Relaxed structures: R-3m LaCuO2(01-12) on Fd-3m Ge(100)

2 cells of LaCuO2(01-12) on 3 of Ge(100), with [2-1-10] along [011]; the film is strained by +4.4% and −0.9% in the plane and −1.4% along its normal. The learned potential PET-MAD placed the film on the substrate, for up to three pairs of terminations. DFT then relaxed up to 6 Å on each side of the interface, with the rest of the substrate held and the rest of the film rigid, and the same atoms of each slab alone.

The interface (12 Cu, 48 Ge, 6 H, 12 La and 24 O atoms), relaxed in r2SCAN+rVV10:
102
Lattice="4.0008 0 0 0 12.0024 0 0 0 53.76" pbc="T T F"
H 1.194 2.016 6.789
H 2.812 2.007 6.794
H 1.194 6.016 6.789
H 2.812 6.008 6.794
H 1.194 10.017 6.789
H 2.812 10.009 6.794
Ge 0.005 2.009 7.733
Ge 0.005 6.01 7.733
Ge 0.005 10.011 7.733
Ge 0.003 0.008 9.111
Ge 0.003 4.009 9.111
Ge 0.003 8.01 9.111
Ge 2.004 0.005 10.52
Ge 2.004 4.005 10.52
Ge 2.004 8.006 10.52
Ge 2.001 2.004 11.941
Ge 2.001 6.005 11.941
Ge 2.001 10.006 11.941
Ge 0 2 13.357
Ge 0 6.001 13.357
Ge 0 10.002 13.357
Ge 0 0 14.772
Ge 0 4.001 14.772
Ge 0 8.002 14.772
Ge 2 0 16.186
Ge 2 4.001 16.186
Ge 2 8.002 16.186
Ge 2 2 17.601
Ge 2 6.001 17.601
Ge 2 10.002 17.601
Ge 0 2 19.015
Ge 0 6.001 19.015
Ge 0 10.002 19.015
Ge 0 0 20.43
Ge 0 4.001 20.43
Ge 0 8.002 20.43
Ge 2 0 21.845
Ge 2 4.001 21.845
Ge 2 8.002 21.845
Ge 2 2 23.259
Ge 2 6.001 23.259
Ge 2 10.002 23.259
Ge 0.006 1.971 24.684
Ge 3.995 6.037 24.684
Ge 3.999 10.008 24.677
Ge 3.946 4.014 26.037
Ge 3.931 8.04 26.147
Ge 0.057 11.967 26.131
Ge 1.939 3.848 27.445
Ge 2.064 0.016 27.587
Ge 1.913 8.163 27.662
Ge 2.172 5.943 28.693
Ge 2.044 2.025 29.001
Ge 2.702 10.08 29.052
O 1.839 5.961 30.552
La 3.843 7.338 31.302
Cu 1.817 4.313 31.357
Cu 1.881 10.222 31.425
La 3.839 1.234 31.545
O 1.813 11.986 31.49
O 1.822 8.481 31.967
O 1.789 2.744 32.204
O 3.818 7.16 33.628
O 3.809 1.176 33.946
Cu 3.811 5.515 34.366
La 1.81 8.456 34.442
La 1.808 2.516 34.497
Cu 3.807 11.472 34.515
O 3.807 9.748 35.048
O 3.804 3.897 35.122
O 1.798 2.414 36.89
O 1.798 8.415 36.89
Cu 1.794 0.723 37.517
La 3.797 3.719 37.516
Cu 1.794 6.724 37.517
La 3.797 9.721 37.516
O 1.796 5.029 38.14
O 1.796 11.03 38.14
O 3.798 3.616 39.935
O 3.798 9.617 39.935
Cu 3.795 1.925 40.562
La 1.797 4.921 40.561
Cu 3.795 7.926 40.562
La 1.797 10.923 40.561
O 3.796 0.23 41.185
O 3.796 6.231 41.185
O 1.798 4.859 42.969
O 1.798 10.86 42.969
La 3.795 0.146 43.608
Cu 1.795 3.18 43.604
La 3.795 6.147 43.608
Cu 1.795 9.181 43.604
O 1.796 1.492 44.24
O 1.796 7.493 44.24
O 3.798 0.065 45.983
O 3.798 6.066 45.983
Cu 3.797 4.34 46.47
Cu 3.797 10.341 46.47
La 1.796 1.504 46.561
La 1.796 7.505 46.561
O 3.798 2.641 47.007
O 3.798 8.642 47.007

The strained slab of R-3m LaCuO2(01-12) alone (12 Cu, 12 La and 24 O atoms), relaxed in r2SCAN+rVV10:
48
Lattice="4.0008 0 0 0 12.0024 0 0 0 30.24" pbc="T T F"
O 1.661 0.065 7.109
O 1.661 6.066 7.109
La 3.661 1.209 7.589
La 3.661 7.21 7.589
Cu 1.662 4.376 7.661
Cu 1.662 10.377 7.661
O 1.662 2.654 8.15
O 1.662 8.655 8.15
O 3.662 1.206 9.908
O 3.662 7.207 9.908
La 1.66 2.562 10.542
Cu 3.662 5.526 10.54
La 1.66 8.563 10.542
Cu 3.662 11.527 10.54
O 3.661 3.855 11.177
O 3.661 9.856 11.177
O 1.66 2.465 12.971
O 1.66 8.467 12.971
Cu 1.657 0.774 13.598
La 3.66 3.771 13.598
Cu 1.657 6.775 13.598
La 3.66 9.772 13.598
O 1.658 5.08 14.222
O 1.658 11.081 14.222
O 3.661 3.668 16.016
O 3.661 9.669 16.016
Cu 3.657 1.976 16.643
La 1.659 4.973 16.643
Cu 3.657 7.977 16.643
La 1.659 10.974 16.643
O 3.659 0.281 17.267
O 3.659 6.282 17.267
O 1.66 4.91 19.051
O 1.66 10.911 19.051
La 3.657 0.197 19.689
Cu 1.658 3.231 19.686
La 3.657 6.198 19.689
Cu 1.658 9.232 19.686
O 1.659 1.543 20.321
O 1.659 7.544 20.321
O 3.66 0.116 22.064
O 3.66 6.117 22.064
La 1.659 1.555 22.643
Cu 3.659 4.391 22.552
La 1.659 7.556 22.643
Cu 3.659 10.392 22.552
O 3.66 2.692 23.089
O 3.66 8.693 23.089
